Relaxed structures from a DFT study of SiPh(OMe)3 adsorbed on TiN(111), with a full layer of NH in the places of the next N

They can include metastable forms and reference structures, such as a clean host or a free molecule. Learned potentials proposed many of the starting structures, and made any amorphous part.

A slab (C9H33N76O22SiTi76), relaxed in vdW-DF2 with the first 76 atoms held:
217
Lattice="13.3432 0 0 -6.6716 11.5556 0 0 0 34.8432" pbc="T T F"
O 1.756 0.203 5.124
O 7.023 0.811 5.124
O 12.289 1.419 5.124
O 4.214 2.027 5.124
O 9.48 2.636 5.124
O 1.405 3.243 5.124
O 6.671 3.852 5.124
O -1.405 4.46 5.124
O 3.862 5.069 5.124
O 9.13 5.676 5.124
O 1.054 6.285 5.124
O 6.321 6.893 5.124
O -1.756 7.5 5.124
O 3.511 8.109 5.124
O -4.564 8.717 5.124
O 0.702 9.326 5.124
O 5.97 9.933 5.124
O -2.107 10.542 5.124
O 3.16 11.15 5.124
Ti 3.511 0.406 6.098
Ti 8.778 1.014 6.098
Ti 0.702 1.622 6.098
Ti 5.97 2.23 6.098
Ti 11.236 2.838 6.098
Ti 3.16 3.446 6.098
Ti 8.427 4.055 6.098
Ti 0.351 4.663 6.098
Ti 5.618 5.271 6.098
Ti -2.457 5.879 6.098
Ti 2.809 6.487 6.098
Ti 8.076 7.096 6.098
Ti 0 7.703 6.098
Ti 5.267 8.312 6.098
Ti -2.809 8.92 6.098
Ti 2.458 9.529 6.098
Ti -5.618 10.136 6.098
Ti -0.352 10.745 6.098
Ti 4.916 11.353 6.098
N 0 0 7.348
N 5.268 0.609 7.348
N 10.534 1.216 7.348
N 2.458 1.824 7.348
N 7.725 2.433 7.348
N -0.352 3.041 7.348
N 4.916 3.649 7.348
N 10.183 4.257 7.348
N 2.107 4.866 7.348
N 7.373 5.473 7.348
N -0.702 6.082 7.348
N 4.564 6.69 7.348
N -3.511 7.299 7.348
N 1.756 7.906 7.348
N 7.023 8.515 7.348
N -1.054 9.123 7.348
N 4.214 9.73 7.348
N -3.862 10.339 7.348
N 1.405 10.947 7.348
Ti 1.756 0.203 8.597
Ti 7.023 0.811 8.597
Ti 12.289 1.419 8.597
Ti 4.214 2.027 8.597
Ti 9.48 2.636 8.597
Ti 1.405 3.243 8.597
Ti 6.671 3.852 8.597
Ti -1.405 4.46 8.597
Ti 3.862 5.069 8.597
Ti 9.13 5.676 8.597
Ti 1.054 6.285 8.597
Ti 6.321 6.893 8.597
Ti -1.756 7.5 8.597
Ti 3.511 8.109 8.597
Ti -4.564 8.717 8.597
Ti 0.702 9.326 8.597
Ti 5.97 9.933 8.597
Ti -2.107 10.542 8.597
Ti 3.16 11.15 8.597
N 3.51 0.406 9.846
N 8.779 1.014 9.845
N 0.702 1.622 9.848
N 5.97 2.231 9.845
N 11.237 2.838 9.848
N 3.16 3.446 9.847
N 8.428 4.056 9.846
N 0.352 4.662 9.848
N 5.618 5.272 9.847
N -2.457 5.879 9.847
N 2.809 6.487 9.848
N 8.076 7.096 9.847
N 0.001 7.703 9.847
N 5.267 8.312 9.847
N -2.809 8.92 9.846
N 2.458 9.527 9.847
N -5.619 10.137 9.848
N -0.35 10.744 9.845
N 4.917 11.352 9.848
Ti 0 0 11.105
Ti 5.269 0.608 11.091
Ti 10.535 1.216 11.1
Ti 2.457 1.825 11.103
Ti 7.727 2.434 11.098
Ti -0.35 3.04 11.104
Ti 4.916 3.651 11.099
Ti 10.186 4.258 11.101
Ti 2.109 4.864 11.102
Ti 7.375 5.474 11.1
Ti -0.701 6.083 11.104
Ti 4.567 6.69 11.103
Ti -3.511 7.298 11.1
Ti 1.758 7.904 11.103
Ti 7.023 8.517 11.103
Ti -1.051 9.122 11.099
Ti 4.213 9.729 11.1
Ti -3.864 10.339 11.1
Ti 1.408 10.947 11.099
N 1.755 0.202 12.349
N 7.022 0.81 12.338
N 12.292 1.419 12.348
N 4.215 2.027 12.34
N 9.482 2.635 12.344
N 1.405 3.243 12.35
N 6.671 3.853 12.342
N -1.404 4.459 12.347
N 3.862 5.068 12.347
N 9.129 5.675 12.344
N 1.053 6.286 12.348
N 6.32 6.892 12.347
N -1.754 7.5 12.346
N 3.511 8.109 12.348
N -4.566 8.717 12.346
N 0.702 9.324 12.346
N 5.971 9.933 12.348
N -2.105 10.543 12.337
N 3.161 11.149 12.345
Ti 3.515 0.404 13.606
Ti 8.78 1.014 13.609
Ti 0.71 1.623 13.626
Ti 5.969 2.228 13.603
Ti 11.238 2.837 13.617
Ti 3.16 3.448 13.617
Ti 8.426 4.053 13.612
Ti 0.353 4.663 13.612
Ti 5.617 5.269 13.617
Ti -2.457 5.876 13.614
Ti 2.808 6.489 13.616
Ti 8.075 7.094 13.609
Ti -0.004 7.709 13.627
Ti 5.266 8.314 13.614
Ti -2.807 8.914 13.602
Ti 2.456 9.531 13.617
Ti -5.61 10.136 13.629
Ti -0.352 10.745 13.609
Ti 4.916 11.353 13.608
N 5.267 0.607 14.685
N 10.533 1.215 14.695
N 2.465 1.824 14.695
N 7.723 2.43 14.677
N -0.351 3.04 14.699
N 4.917 3.645 14.693
N 10.182 4.255 14.697
N 2.108 4.866 14.696
N 7.374 5.471 14.696
N -0.703 6.081 14.698
N 4.566 6.69 14.696
N -3.512 7.295 14.687
N 1.756 7.908 14.699
N 7.024 8.513 14.7
N -1.055 9.126 14.69
N 4.214 9.732 14.696
N -3.855 10.336 14.689
N 1.403 10.95 14.689
N 6.671 11.554 14.696
H 13.312 -0.001 15.714
H 5.282 0.628 15.703
H 10.52 1.208 15.714
H 2.536 1.791 15.712
H 7.712 2.417 15.694
H -0.348 3.049 15.719
H 4.926 3.62 15.713
H 10.18 4.255 15.717
H 2.112 4.86 15.716
H 7.378 5.47 15.716
H -0.693 6.073 15.718
H 4.564 6.687 15.716
H -3.521 7.294 15.705
H 1.756 7.911 15.719
H 7.015 8.498 15.72
H -1.1 9.196 15.707
H 4.212 9.73 15.716
H -3.753 10.335 15.702
H 1.381 10.969 15.707
H -5.202 10.847 17.424
H -2.166 7.664 17.628
H 1.077 0.995 17.735
O -2.184 9.716 17.783
H -3.784 8.361 17.881
O 3.066 0.531 18.006
C 1.669 0.146 18.078
H 9.147 2.728 18.092
H 6.935 3.863 18.114
H 9.265 0.247 18.202
C 8.303 0.746 18.229
C 8.237 2.143 18.166
C 6.991 2.782 18.181
C -2.73 8.427 18.168
C 5.861 0.617 18.335
C 5.815 2.026 18.262
H 4.856 2.531 18.258
C 0.456 11.548 18.314
H 0.521 10.466 18.355
Si -2.356 11.155 18.574
H -5.287 11.449 19.104
H -2.634 8.27 19.243
O -2.629 10.741 20.163
H 3.077 0.843 21.031
C 3.908 0.158 21.227
H 4.829 0.737 21.341
H -2.96 11.166 22.148
